Relaxed structures from a DFT study of these cases:
- butyl(dimethylamino)dimethylsilane adsorbed on methylated amorphous SiO2 (a model of SiOCH), with 2.8 Si-CH3 and 1.4 OH per nm²
- the reaction O-H* + SiMe2(nBu)(NMe2) → O-SiMe2(nBu)* + HNMe2 (SiMe2(nBu)(NMe2) = butyl(dimethylamino)dimethylsilane) on methylated amorphous SiO2 (a model of SiOCH), with 2.8 Si-CH3 and 1.4 OH per nm²

They can include metastable forms and reference structures, such as a clean host or a free molecule. Learned potentials proposed many of the starting structures, and made any amorphous part.

A slab (C12H41NO56Si30), relaxed in r2SCAN+rVV10 with the first 34 atoms held:
140
Lattice="12.0481 0 0 -0.1842 12.0409 0 0 0 35" pbc="T T F"
H 6.495 8.504 6
H 1.397 2.37 6.221
H 5.891 4.253 6.189
H 11.44 11.547 6.236
O 0.269 11.59 6.618
O 0.771 2.226 6.933
O 8.161 3.645 7.092
H 10.634 4.226 7.212
Si 6.606 3.958 7.436
Si 6.571 8.685 7.449
Si 0.771 0.764 7.654
O 7.192 10.182 7.744
H 2.94 4.14 7.884
Si 9.444 3.98 8.027
O 5.941 2.668 8.148
O 7.549 7.546 8.092
O 5.076 8.57 8.086
O 2.237 0.405 8.21
O 6.488 5.182 8.481
O 9.145 0.083 8.704
O 11.695 0.874 8.784
O 9.067 5.368 8.81
O 3.884 10.753 8.875
O 9.703 2.679 8.951
Si 7.654 6.183 8.968
Si 7.948 10.878 9
Si 3.326 0.06 9.346
Si 10.2 1.178 9.301
Si 4.285 9.267 9.312
O 8.806 9.659 9.647
O 2.968 8.441 9.835
O 6.863 11.426 10.101
O 5.329 9.28 10.562
O 2.308 11.819 10.685
Si 3.015 4.298 9.329
O 3.014 5.893 9.47
O 4.473 1.163 9.662
Si 5.366 2.515 9.671
O 4.382 3.745 9.99
O 1.799 3.598 10.143
O 7.305 6.461 10.517
Si 2.848 7.024 10.58
O 6.527 2.627 10.82
O 10.322 1.086 10.901
Si 9.197 9.482 11.215
O 1.404 6.796 11.285
O 11.718 3.268 11.522
O 10.673 10.027 11.494
O 4.13 7.036 11.588
Si 1.288 3.315 11.656
O 9.016 7.967 11.72
Si 7.091 11.471 11.715
Si 10.46 2.339 11.916
O 9.034 3.164 11.854
Si 4.968 8.403 11.919
Si 7.579 2.413 12.04
Si 7.673 7.089 11.953
Si 1.994 0.294 12.128
O 7.937 0.849 12.057
O 8.167 10.348 12.099
O 1.954 1.928 12.202
O 0.307 11.829 12.324
O 6.406 7.962 12.519
O 1.679 4.574 12.633
Si 1.155 6.12 12.744
O 5.862 11.281 12.749
Si 11.431 10.607 12.797
O 3.984 9.257 12.874
O 8.002 5.965 13.04
O 11.695 6.129 13.349
O 0.279 9.354 13.29
O 2.724 11.619 13.262
O 10.75 1.828 13.399
O 7.094 2.75 13.553
H 9.233 3.881 13.746
O 1.933 7.164 13.737
O 10.42 11.24 13.909
Si 3.352 10.287 13.957
Si 1.14 8.472 14.341
H 3.48 2.075 14.443
Si 5.963 11.254 14.413
Si 10.364 0.719 14.515
O 9.185 4.279 14.625
Si 8.507 5.766 14.576
H 7.047 9.106 14.696
H 8.264 10.377 14.729
O 8.795 0.979 14.834
Si 7.415 1.85 14.918
H 4.609 3.329 14.933
Si 11.305 6.469 14.931
O 2.269 9.492 14.883
O 6.246 0.726 14.952
H 2.873 3.629 15.009
O 9.716 6.803 14.966
C 7.259 10.116 15.049
O 4.519 10.739 14.953
C 3.646 2.873 15.17
H 6.236 5.452 15.436
O 0.069 7.842 15.382
H 11.496 4.138 15.708
C 7.109 6.035 15.735
H 6.828 7.091 15.72
O 11.304 1.005 15.764
C 11.853 5.111 16.046
H 0.898 5.091 16.083
H 7.219 10.115 16.142
H 1.973 0.964 16.222
C 7.313 2.753 16.513
H 11.484 0.411 16.567
C 3.595 2.327 16.59
H 6.433 3.394 16.57
H 4.357 1.55 16.713
H 8.204 3.343 16.712
H 1.465 2.527 16.789
H 7.369 5.775 16.761
H -0.151 9.907 16.777
C 2.226 1.753 16.939
H 11.494 5.278 17.065
H 1.317 10.785 17.225
H 7.212 1.993 17.292
H 3.84 3.121 17.307
H 9.763 10.685 17.408
C 0.337 10.465 17.58
N 11.567 11.625 17.938
H 11.161 2.581 17.95
C 10.2 11.215 18.262
C 2.147 1.208 18.369
H 0.476 9.773 18.423
H 9.765 0.049 18.467
H 2.82 0.349 18.484
Si 0.442 0.785 19.009
C 11.384 2.288 18.978
H 2.534 1.966 19.065
H 10.158 10.542 19.129
H 10.439 2.124 19.5
H 11.883 3.128 19.469
C 0.574 0.107 20.749
H 1.024 11.26 20.788
H 11.459 11.879 21.153
H 1.009 0.851 21.42

A slab (C12H41NO56Si30), relaxed in r2SCAN+rVV10 with the first 34 atoms held:
140
Lattice="12.0481 0 0 -0.1842 12.0409 0 0 0 35" pbc="T T F"
H 6.495 8.504 6
H 1.397 2.37 6.221
H 5.891 4.253 6.189
H 11.44 11.547 6.236
O 0.269 11.59 6.618
O 0.771 2.226 6.933
O 8.161 3.645 7.092
H 10.634 4.226 7.212
Si 6.606 3.958 7.436
Si 6.571 8.685 7.449
Si 0.771 0.764 7.654
O 7.192 10.182 7.744
H 2.94 4.14 7.884
Si 9.444 3.98 8.027
O 5.941 2.668 8.148
O 7.549 7.546 8.092
O 5.076 8.57 8.086
O 2.237 0.405 8.21
O 6.488 5.182 8.481
O 9.145 0.083 8.704
O 11.695 0.874 8.784
O 9.067 5.368 8.81
O 3.884 10.753 8.875
O 9.703 2.679 8.951
Si 7.654 6.183 8.968
Si 7.948 10.878 9
Si 3.326 0.06 9.346
Si 10.2 1.178 9.301
Si 4.285 9.267 9.312
O 8.806 9.659 9.647
O 2.968 8.441 9.835
O 6.863 11.426 10.101
O 5.329 9.28 10.562
O 2.308 11.819 10.685
Si 3.016 4.297 9.329
O 3.006 5.891 9.468
O 4.472 1.165 9.662
Si 5.365 2.515 9.67
O 4.385 3.748 9.989
O 1.804 3.589 10.143
O 7.308 6.46 10.518
Si 2.847 7.023 10.578
O 6.529 2.627 10.815
O 10.322 1.087 10.902
Si 9.201 9.484 11.215
O 1.402 6.796 11.285
O 11.723 3.267 11.518
O 10.676 10.031 11.494
O 4.132 7.031 11.582
Si 1.293 3.312 11.656
O 9.019 7.969 11.719
Si 7.092 11.47 11.714
Si 10.461 2.344 11.913
O 9.032 3.164 11.852
Si 4.968 8.398 11.917
Si 7.578 2.414 12.036
Si 7.677 7.09 11.952
Si 2.001 0.292 12.133
O 7.932 0.849 12.061
O 8.17 10.35 12.098
O 1.959 1.928 12.214
O 0.314 11.826 12.336
O 6.407 7.959 12.517
O 1.682 4.574 12.63
Si 1.156 6.12 12.746
O 5.861 11.271 12.744
Si 11.424 10.612 12.802
O 3.979 9.245 12.872
O 8.013 5.968 13.04
O 0.253 9.354 13.317
O 2.735 11.613 13.26
O 10.752 1.842 13.4
O 11.699 6.12 13.358
O 7.081 2.757 13.544
O 1.931 7.171 13.733
H 9.228 3.878 13.756
O 10.401 11.256 13.897
Si 3.353 10.277 13.957
Si 1.133 8.47 14.351
Si 5.964 11.247 14.408
Si 10.353 0.734 14.51
O 9.172 4.275 14.635
Si 8.508 5.768 14.58
H 7.09 9.117 14.652
O 8.787 1.001 14.835
H 4.41 3.29 14.787
H 2.658 3.429 14.838
H 8.277 10.412 14.763
O 6.238 0.724 14.935
Si 7.397 1.857 14.91
Si 11.312 6.454 14.943
O 2.263 9.495 14.885
O 9.723 6.795 14.977
C 7.268 10.119 15.045
O 4.527 10.718 14.95
H 6.234 5.455 15.428
O 0.081 7.822 15.399
H 3.428 1.121 15.485
C 3.545 3.267 15.455
H 11.483 4.12 15.718
C 7.101 6.048 15.726
H 6.814 7.101 15.693
O 11.295 0.999 15.766
H 3.628 4.113 16.145
H 0.898 5.053 16.083
C 11.854 5.089 16.052
H 7.196 10.078 16.135
C 3.45 1.945 16.204
H 1.322 1.99 16.492
C 7.262 2.763 16.5
H 6.369 3.388 16.538
H 10.878 9.992 16.524
H 11.355 0.404 16.59
H 8.138 3.372 16.708
H 4.352 1.785 16.806
H 7.353 5.804 16.759
H 0.508 10.148 17.048
C 2.221 1.853 17.101
H 11.503 5.259 17.073
H 2.052 11.735 17.127
H 7.165 2.005 17.282
C 11.521 10.207 17.383
H 9.171 11.349 17.544
H 2.235 2.68 17.822
C 2.147 0.515 17.85
N 11.229 11.542 17.911
H 11.356 9.419 18.13
C 9.842 11.621 18.367
H 3.026 0.412 18.499
H 9.784 0.597 18.672
H 11.606 2.471 18.661
Si 0.623 0.252 18.909
H 9.636 10.94 19.205
C 11.989 1.884 19.5
H 0.734 2.468 19.972
H 1.272 10.232 20.025
H 11.189 1.767 20.233
C 0.837 11.178 20.358
H -0.054 10.946 20.947
H 1.56 11.653 21.025

A slab (C12H41NO56Si30), relaxed in r2SCAN+rVV10 with the first 34 atoms held:
140
Lattice="12.0481 0 0 -0.1842 12.0409 0 0 0 35" pbc="T T F"
H 6.495 8.504 6
H 1.397 2.37 6.221
H 5.891 4.253 6.189
H 11.44 11.547 6.236
O 0.269 11.59 6.618
O 0.771 2.226 6.933
O 8.161 3.645 7.092
H 10.634 4.226 7.212
Si 6.606 3.958 7.436
Si 6.571 8.685 7.449
Si 0.771 0.764 7.654
O 7.192 10.182 7.744
H 2.94 4.14 7.884
Si 9.444 3.98 8.027
O 5.941 2.668 8.148
O 7.549 7.546 8.092
O 5.076 8.57 8.086
O 2.237 0.405 8.21
O 6.488 5.182 8.481
O 9.145 0.083 8.704
O 11.695 0.874 8.784
O 9.067 5.368 8.81
O 3.884 10.753 8.875
O 9.703 2.679 8.951
Si 7.654 6.183 8.968
Si 7.948 10.878 9
Si 3.326 0.06 9.346
Si 10.2 1.178 9.301
Si 4.285 9.267 9.312
O 8.806 9.659 9.647
O 2.968 8.441 9.835
O 6.863 11.426 10.101
O 5.329 9.28 10.562
O 2.308 11.819 10.685
Si 3.012 4.297 9.33
O 3.006 5.892 9.47
O 4.473 1.164 9.662
Si 5.365 2.515 9.669
O 4.381 3.745 9.99
O 1.796 3.595 10.144
O 7.311 6.463 10.518
Si 2.849 7.024 10.58
O 6.534 2.628 10.809
O 10.327 1.09 10.904
Si 9.203 9.483 11.212
O 1.408 6.796 11.293
O 11.723 3.266 11.542
O 10.679 10.037 11.478
O 4.138 7.029 11.58
Si 1.296 3.315 11.661
O 9.022 7.971 11.721
Si 7.095 11.468 11.713
Si 10.465 2.337 11.929
O 9.036 3.157 11.874
Si 4.969 8.399 11.916
Si 7.575 2.412 12.037
Si 7.678 7.092 11.954
Si 2.01 0.294 12.135
O 7.936 0.848 12.057
O 8.178 10.353 12.097
O 1.96 1.928 12.207
O 0.326 11.82 12.35
O 6.409 7.965 12.517
O 1.69 4.573 12.636
O 5.867 11.268 12.743
Si 1.162 6.118 12.753
Si 11.434 10.597 12.789
O 3.972 9.248 12.86
O 8.009 5.971 13.043
O 0.251 9.331 13.291
O 2.756 11.63 13.259
O 10.76 1.82 13.417
O 11.704 6.121 13.362
O 7.06 2.75 13.537
O 1.937 7.164 13.745
H 9.208 3.886 13.75
Si 3.356 10.282 13.95
O 10.407 11.232 13.896
Si 1.134 8.469 14.345
Si 5.972 11.238 14.407
Si 10.321 0.699 14.497
O 9.155 4.272 14.635
Si 8.504 5.772 14.584
H 7.08 9.11 14.694
H 8.288 10.386 14.712
O 8.771 1.007 14.823
H 4.014 2.348 14.804
O 6.224 0.716 14.94
Si 7.374 1.859 14.908
H 2.326 2.842 14.894
Si 11.314 6.464 14.946
O 2.252 9.51 14.86
O 4.542 10.692 14.942
O 9.723 6.793 14.975
C 7.287 10.123 15.041
H 3.596 3.996 15.29
C 3.3 2.947 15.376
H 6.221 5.501 15.428
O 0.075 7.839 15.395
C 7.102 6.066 15.734
H 6.843 7.127 15.72
O 11.224 0.915 15.819
H 11.465 4.142 15.757
H 0.913 5.052 16.043
C 11.869 5.109 16.058
H 7.261 10.126 16.134
H 11.563 0.144 16.282
H 3.596 0.402 16.445
H 1.906 0.86 16.415
C 7.227 2.775 16.488
H 6.348 3.42 16.488
H 0.539 10.658 16.629
H 8.109 3.368 16.715
C 3.234 2.487 16.826
H 7.349 5.8 16.762
H 3.397 7.977 16.901
C 2.848 1.017 16.956
H 11.566 5.306 17.089
H 7.088 2.031 17.276
H 4.201 2.643 17.319
H 5.131 9.581 17.307
H 2.509 3.098 17.377
H 1.811 8.185 17.649
C 0.362 10.552 17.704
C 2.88 8.349 17.797
H -0.087 9.569 17.858
N 3.166 9.755 17.994
H 11.679 11.294 18.043
C 4.582 10.002 18.157
H 4.789 11.072 18.181
C 2.696 0.557 18.408
H 3.206 7.728 18.647
Si 1.969 10.819 18.641
H 1.944 1.18 18.913
H 3.628 0.739 18.958
H 4.992 9.549 19.075
C 1.636 10.515 20.462
H 1.333 9.479 20.638
H 0.841 11.16 20.844
H 2.53 10.701 21.063

A slab (C12H41NO56Si30), relaxed in r2SCAN+rVV10 with the first 34 atoms held:
140
Lattice="12.0481 0 0 -0.1842 12.0409 0 0 0 35" pbc="T T F"
H 6.495 8.504 6
H 1.397 2.37 6.221
H 5.891 4.253 6.189
H 11.44 11.547 6.236
O 0.269 11.59 6.618
O 0.771 2.226 6.933
O 8.161 3.645 7.092
H 10.634 4.226 7.212
Si 6.606 3.958 7.436
Si 6.571 8.685 7.449
Si 0.771 0.764 7.654
O 7.192 10.182 7.744
H 2.94 4.14 7.884
Si 9.444 3.98 8.027
O 5.941 2.668 8.148
O 7.549 7.546 8.092
O 5.076 8.57 8.086
O 2.237 0.405 8.21
O 6.488 5.182 8.481
O 9.145 0.083 8.704
O 11.695 0.874 8.784
O 9.067 5.368 8.81
O 3.884 10.753 8.875
O 9.703 2.679 8.951
Si 7.654 6.183 8.968
Si 7.948 10.878 9
Si 3.326 0.06 9.346
Si 10.2 1.178 9.301
Si 4.285 9.267 9.312
O 8.806 9.659 9.647
O 2.968 8.441 9.835
O 6.863 11.426 10.101
O 5.329 9.28 10.562
O 2.308 11.819 10.685
Si 3.017 4.298 9.331
O 3.022 5.893 9.462
O 4.474 1.163 9.663
Si 5.368 2.514 9.67
O 4.383 3.743 9.991
O 1.803 3.605 10.156
O 7.302 6.469 10.513
Si 2.855 7.021 10.576
O 6.538 2.629 10.809
O 10.324 1.083 10.903
Si 9.201 9.482 11.213
O 1.412 6.784 11.28
O 11.729 3.251 11.547
O 10.679 10.03 11.483
O 4.138 7.031 11.581
Si 1.3 3.314 11.671
O 9.018 7.968 11.72
Si 7.091 11.466 11.715
Si 10.469 2.323 11.934
O 9.043 3.149 11.879
Si 7.67 7.094 11.949
Si 4.969 8.4 11.918
Si 7.577 2.411 12.039
Si 2.007 0.294 12.132
O 7.93 0.846 12.059
O 8.177 10.353 12.098
O 1.973 1.929 12.217
O 0.316 11.836 12.333
O 6.409 7.971 12.518
O 1.681 4.573 12.652
Si 1.153 6.122 12.745
O 5.862 11.265 12.747
Si 11.44 10.604 12.785
O 3.974 9.242 12.87
O 7.987 5.958 13.026
O 11.686 6.141 13.328
O 0.286 9.355 13.28
O 2.734 11.609 13.258
O 10.768 1.801 13.42
O 7.067 2.756 13.54
H 9.203 3.894 13.711
O 1.928 7.168 13.735
O 10.426 11.235 13.9
Si 3.35 10.273 13.956
Si 1.133 8.472 14.346
Si 5.96 11.252 14.413
Si 10.308 0.692 14.509
O 9.169 4.277 14.598
Si 8.493 5.765 14.563
H 7.028 9.113 14.744
H 8.264 10.364 14.724
O 8.758 0.985 14.815
O 6.207 0.736 14.929
Si 7.374 1.861 14.91
Si 11.284 6.482 14.909
O 9.696 6.812 14.937
O 2.261 9.495 14.886
O 4.523 10.715 14.949
C 7.259 10.13 15.064
H 3.319 1.82 15.372
H 6.228 5.444 15.426
O 0.051 7.846 15.371
H 1.622 2.244 15.606
C 7.099 6.028 15.727
H 6.815 7.082 15.725
H 11.315 4.176 15.77
H 3.212 4.507 15.779
H -0.002 0.741 15.937
O 11.099 0.897 15.904
H 0.85 4.967 15.888
H 3.905 6.796 15.869
H 2.214 0.618 16.019
C 2.461 1.686 16.035
C 11.821 5.11 16.006
H 7.239 10.159 16.156
C 7.289 2.752 16.505
H 6.364 3.318 16.609
H 8.146 3.397 16.674
H 4.613 4.583 16.822
C 3.556 4.867 16.756
H 7.361 5.758 16.75
C 3.455 6.394 16.783
H 2.398 6.684 16.752
H 11.636 5.358 17.054
H 4.08 11.989 17.107
H 7.275 1.98 17.278
Si 2.806 2.28 17.783
H 1.727 4.457 17.837
H 5.808 0.208 17.911
C 2.779 4.154 17.867
H 4.069 8.122 17.943
C 4.722 0.324 18.021
C 4.121 7.032 17.995
H 5.176 6.75 18.05
N 4.386 1.719 18.237
H 0.46 1.914 18.535
H 1.468 0.524 18.936
C 1.449 1.616 18.895
H 3.136 4.475 18.851
H 3.645 6.725 18.928
H 4.226 11.72 18.859
H 6.118 2.126 19.347
C 5.03 2.24 19.427
H 4.821 3.303 19.55
H 1.551 1.985 19.919
H 4.717 1.719 20.346

A slab (C12H41NO56Si30), relaxed in r2SCAN+rVV10 with the first 34 atoms held:
140
Lattice="12.0481 0 0 -0.1842 12.0409 0 0 0 35" pbc="T T F"
H 6.495 8.504 6
H 1.397 2.37 6.221
H 5.891 4.253 6.189
H 11.44 11.547 6.236
O 0.269 11.59 6.618
O 0.771 2.226 6.933
O 8.161 3.645 7.092
H 10.634 4.226 7.212
Si 6.606 3.958 7.436
Si 6.571 8.685 7.449
Si 0.771 0.764 7.654
O 7.192 10.182 7.744
H 2.94 4.14 7.884
Si 9.444 3.98 8.027
O 5.941 2.668 8.148
O 7.549 7.546 8.092
O 5.076 8.57 8.086
O 2.237 0.405 8.21
O 6.488 5.182 8.481
O 9.145 0.083 8.704
O 11.695 0.874 8.784
O 9.067 5.368 8.81
O 3.884 10.753 8.875
O 9.703 2.679 8.951
Si 7.654 6.183 8.968
Si 7.948 10.878 9
Si 3.326 0.06 9.346
Si 10.2 1.178 9.301
Si 4.285 9.267 9.312
O 8.806 9.659 9.647
O 2.968 8.441 9.835
O 6.863 11.426 10.101
O 5.329 9.28 10.562
O 2.308 11.819 10.685
Si 3.017 4.298 9.33
O 3.013 5.892 9.47
O 4.473 1.164 9.661
Si 5.368 2.514 9.671
O 4.386 3.747 9.99
O 1.805 3.596 10.148
O 7.304 6.462 10.516
Si 2.848 7.024 10.58
O 6.531 2.623 10.819
O 10.324 1.087 10.901
Si 9.198 9.48 11.214
O 1.404 6.794 11.287
O 11.724 3.265 11.526
O 10.675 10.026 11.487
O 4.131 7.035 11.587
Si 1.294 3.313 11.661
O 9.017 7.966 11.719
Si 7.093 11.469 11.715
Si 10.465 2.338 11.919
O 9.038 3.162 11.857
Si 4.967 8.403 11.919
Si 7.584 2.409 12.038
Si 7.672 7.091 11.951
Si 1.999 0.294 12.131
O 7.943 0.844 12.058
O 8.166 10.344 12.098
O 1.962 1.929 12.211
O 0.309 11.832 12.323
O 6.406 7.963 12.518
O 1.68 4.573 12.64
Si 1.153 6.118 12.747
O 5.861 11.283 12.746
Si 11.432 10.607 12.789
O 3.981 9.253 12.874
O 7.997 5.964 13.037
O 11.691 6.13 13.35
O 0.28 9.355 13.284
O 2.727 11.615 13.261
O 10.755 1.829 13.404
O 7.096 2.742 13.55
O 1.929 7.163 13.74
H 9.225 3.888 13.754
O 10.411 11.237 13.894
Si 3.35 10.284 13.958
Si 1.137 8.474 14.339
Si 5.961 11.251 14.411
Si 10.37 0.714 14.512
O 9.167 4.284 14.633
Si 8.496 5.774 14.576
H 7.051 9.105 14.664
H 8.264 10.378 14.723
O 8.805 0.982 14.849
Si 7.417 1.846 14.917
Si 11.295 6.477 14.929
O 2.266 9.492 14.884
O 6.249 0.722 14.955
O 9.705 6.813 14.958
C 7.258 10.109 15.035
O 4.522 10.73 14.952
H 6.217 5.49 15.426
O 0.06 7.85 15.378
C 7.098 6.057 15.732
H 6.834 7.117 15.724
O 11.331 0.965 15.76
H 11.422 4.157 15.754
H 0.875 5.054 16.032
C 11.833 5.122 16.05
H 3.324 3.004 16.149
H 7.215 10.089 16.127
C 7.291 2.768 16.497
H 6.436 3.442 16.494
H 11.362 0.365 16.576
H 8.19 3.333 16.727
H 9.865 10.297 16.729
H 7.351 5.785 16.758
H 0.119 9.985 16.776
C 3.403 3.503 17.118
H 2.752 4.381 17.096
H 11.533 5.331 17.08
H 1.49 1.47 17.208
H 4.427 3.861 17.231
H 7.123 2.031 17.286
C 0.237 10.507 17.727
C 9.891 10.771 17.715
H 1.188 11.038 17.707
H 9.074 11.494 17.763
N 11.176 11.447 17.905
H 10.36 2.307 17.955
H 0.902 2.9 18.007
C 1.583 2.05 18.132
H 3.7 1.719 18.292
C 3.012 2.571 18.256
H 0.274 9.743 18.517
H 9.712 9.988 18.465
H 9.186 1.538 19.028
C 10.218 1.885 18.952
H 3.12 3.092 19.214
Si 11.458 0.526 19.27
C 1.146 1.216 19.34
H 1.857 0.398 19.511
H 10.344 2.687 19.684
H 1.2 1.834 20.246
H 9.867 11.259 20.855
C 10.877 11.677 20.867
H 11.575 10.858 21.056
H 11.121 0.32 21.718

A slab (C12H41NO56Si30), relaxed in r2SCAN+rVV10 with the first 34 atoms held:
140
Lattice="12.0481 0 0 -0.1842 12.0409 0 0 0 35" pbc="T T F"
H 6.495 8.504 6
H 1.397 2.37 6.221
H 5.891 4.253 6.189
H 11.44 11.547 6.236
O 0.269 11.59 6.618
O 0.771 2.226 6.933
O 8.161 3.645 7.092
H 10.634 4.226 7.212
Si 6.606 3.958 7.436
Si 6.571 8.685 7.449
Si 0.771 0.764 7.654
O 7.192 10.182 7.744
H 2.94 4.14 7.884
Si 9.444 3.98 8.027
O 5.941 2.668 8.148
O 7.549 7.546 8.092
O 5.076 8.57 8.086
O 2.237 0.405 8.21
O 6.488 5.182 8.481
O 9.145 0.083 8.704
O 11.695 0.874 8.784
O 9.067 5.368 8.81
O 3.884 10.753 8.875
O 9.703 2.679 8.951
Si 7.654 6.183 8.968
Si 7.948 10.878 9
Si 3.326 0.06 9.346
Si 10.2 1.178 9.301
Si 4.285 9.267 9.312
O 8.806 9.659 9.647
O 2.968 8.441 9.835
O 6.863 11.426 10.101
O 5.329 9.28 10.562
O 2.308 11.819 10.685
Si 3.017 4.298 9.331
O 3.013 5.893 9.471
O 4.473 1.163 9.661
Si 5.368 2.514 9.672
O 4.385 3.746 9.99
O 1.802 3.601 10.148
O 7.308 6.462 10.517
Si 2.848 7.024 10.581
O 6.531 2.621 10.82
O 10.325 1.087 10.902
Si 9.202 9.481 11.212
O 1.405 6.796 11.291
O 11.724 3.265 11.532
O 10.678 10.034 11.474
O 4.132 7.034 11.586
Si 1.295 3.318 11.663
O 9.023 7.967 11.719
Si 7.094 11.466 11.715
Si 10.465 2.336 11.921
O 9.038 3.159 11.858
Si 4.971 8.401 11.918
Si 7.584 2.408 12.04
Si 7.679 7.09 11.952
Si 2.002 0.3 12.13
O 7.942 0.842 12.062
O 8.168 10.342 12.097
O 1.966 1.933 12.209
O 0.313 11.837 12.331
O 6.41 7.96 12.517
O 1.683 4.576 12.642
O 5.865 11.274 12.748
Si 1.156 6.122 12.752
Si 11.428 10.613 12.781
O 3.984 9.252 12.871
O 8.01 5.965 13.039
O 0.273 9.357 13.272
O 2.74 11.625 13.256
O 10.751 1.828 13.408
O 11.697 6.129 13.361
O 7.096 2.742 13.552
O 1.929 7.173 13.742
H 9.236 3.88 13.761
Si 3.355 10.289 13.95
O 10.395 11.239 13.876
Si 1.132 8.485 14.332
Si 5.967 11.243 14.412
Si 10.364 0.708 14.512
O 9.177 4.28 14.639
Si 8.508 5.771 14.578
H 7.057 9.098 14.667
H 8.271 10.37 14.749
O 8.804 0.99 14.867
Si 7.411 1.847 14.92
Si 11.306 6.484 14.941
O 2.259 9.509 14.87
O 6.25 0.715 14.951
O 9.715 6.808 14.97
C 7.259 10.101 15.045
O 4.525 10.723 14.952
H 6.227 5.488 15.427
O 0.058 7.868 15.378
C 7.108 6.055 15.731
H 6.844 7.115 15.718
O 11.339 0.934 15.753
H 11.427 4.182 15.82
H 0.901 5.064 16.036
C 11.86 5.148 16.077
H 7.199 10.074 16.136
C 7.258 2.766 16.502
H 6.367 3.393 16.515
H 11.301 0.406 16.613
H 8.13 3.378 16.719
H 7.358 5.791 16.758
H 1.837 0.788 16.857
H 2.644 7.901 17.006
H 4.998 8.719 16.971
H 11.591 5.393 17.107
H 0.799 9.68 17.128
H 7.142 2.019 17.291
H 3.133 10.344 17.427
H 9.211 10.94 17.405
H 10.593 9.843 17.479
H 4.929 7.088 17.644
C 4.627 8.124 17.809
C 1.82 0.871 17.946
C 3.116 8.259 17.926
C 10.088 10.658 17.998
H 9.597 1.179 18.106
C 1.153 9.875 18.145
N 10.975 11.812 18.134
H 1.449 1.868 18.19
C 2.675 9.697 18.181
H 2.848 0.803 18.309
C 10.45 0.902 18.734
H 2.739 7.618 18.732
H 5.127 8.478 18.715
Si 0.59 11.567 18.699
H 11.109 1.77 18.795
H 0.674 9.115 18.777
H 9.726 10.287 18.968
H 3.08 10.021 19.15
H 10.077 0.673 19.741
C 0.65 11.678 20.568
H 0.564 0.632 20.929
H 1.658 11.463 20.932
H -0.027 10.957 21.033

A slab (C4H20O56Si29), relaxed in r2SCAN+rVV10 with the first 34 atoms held:
109
Lattice="12.0481 0 0 -0.1842 12.0409 0 0 0 35" pbc="T T F"
H 6.495 8.504 6
H 1.397 2.37 6.221
H 5.891 4.253 6.189
H 11.44 11.547 6.236
O 0.269 11.59 6.618
O 0.771 2.226 6.933
O 8.161 3.645 7.092
H 10.634 4.226 7.212
Si 6.606 3.958 7.436
Si 6.571 8.685 7.449
Si 0.771 0.764 7.654
O 7.192 10.182 7.744
H 2.94 4.14 7.884
Si 9.444 3.98 8.027
O 5.941 2.668 8.148
O 7.549 7.546 8.092
O 5.076 8.57 8.086
O 2.237 0.405 8.21
O 6.488 5.182 8.481
O 9.145 0.083 8.704
O 11.695 0.874 8.784
O 9.067 5.368 8.81
O 3.884 10.753 8.875
O 9.703 2.679 8.951
Si 7.654 6.183 8.968
Si 7.948 10.878 9
Si 3.326 0.06 9.346
Si 10.2 1.178 9.301
Si 4.285 9.267 9.312
O 8.806 9.659 9.647
O 2.968 8.441 9.835
O 6.863 11.426 10.101
O 5.329 9.28 10.562
O 2.308 11.819 10.685
Si 3.014 4.298 9.331
O 3.009 5.892 9.469
O 4.473 1.164 9.663
Si 5.367 2.515 9.67
O 4.383 3.745 9.99
O 1.802 3.596 10.151
O 7.306 6.465 10.516
Si 2.849 7.023 10.581
O 6.538 2.629 10.807
O 10.325 1.085 10.904
Si 9.201 9.482 11.212
O 1.407 6.791 11.291
O 11.728 3.256 11.548
O 10.68 10.032 11.477
O 4.137 7.031 11.58
Si 1.3 3.315 11.668
O 9.019 7.969 11.72
Si 7.091 11.466 11.715
Si 10.469 2.327 11.932
O 9.042 3.151 11.876
Si 4.968 8.401 11.918
Si 7.577 2.413 12.038
Si 7.674 7.093 11.952
Si 2.009 0.295 12.132
O 7.929 0.847 12.064
O 8.179 10.354 12.098
O 1.968 1.928 12.217
O 0.32 11.83 12.337
O 6.408 7.967 12.517
O 1.689 4.575 12.643
O 5.861 11.261 12.742
Si 1.16 6.122 12.756
Si 11.437 10.602 12.782
O 3.972 9.249 12.865
O 8.002 5.964 13.034
O 0.274 9.349 13.283
O 2.738 11.62 13.264
O 10.765 1.803 13.419
O 11.702 6.126 13.361
O 7.067 2.764 13.537
H 9.208 3.89 13.74
O 1.935 7.171 13.743
O 10.418 11.235 13.894
Si 3.355 10.28 13.957
Si 1.135 8.476 14.347
Si 5.963 11.248 14.409
Si 10.307 0.693 14.505
O 9.169 4.28 14.623
Si 8.502 5.773 14.575
H 7.068 9.121 14.703
H 8.278 10.395 14.731
O 8.766 1.019 14.827
O 6.216 0.732 14.922
Si 7.368 1.871 14.908
Si 11.301 6.48 14.941
O 2.255 9.509 14.88
O 4.531 10.71 14.949
O 9.711 6.81 14.953
C 7.273 10.135 15.05
H 6.238 5.448 15.447
O 0.061 7.855 15.383
C 7.1 6.055 15.727
H 6.8 7.104 15.677
H 11.426 4.166 15.774
O 11.118 0.873 15.893
H 11.985 0.474 15.982
H 0.873 5.069 16.085
C 11.831 5.132 16.073
H 7.236 10.137 16.143
C 7.225 2.772 16.497
H 6.291 3.331 16.556
H 8.059 3.441 16.685
H 7.362 5.835 16.762
H 11.506 5.341 17.094
H 7.204 2.014 17.283
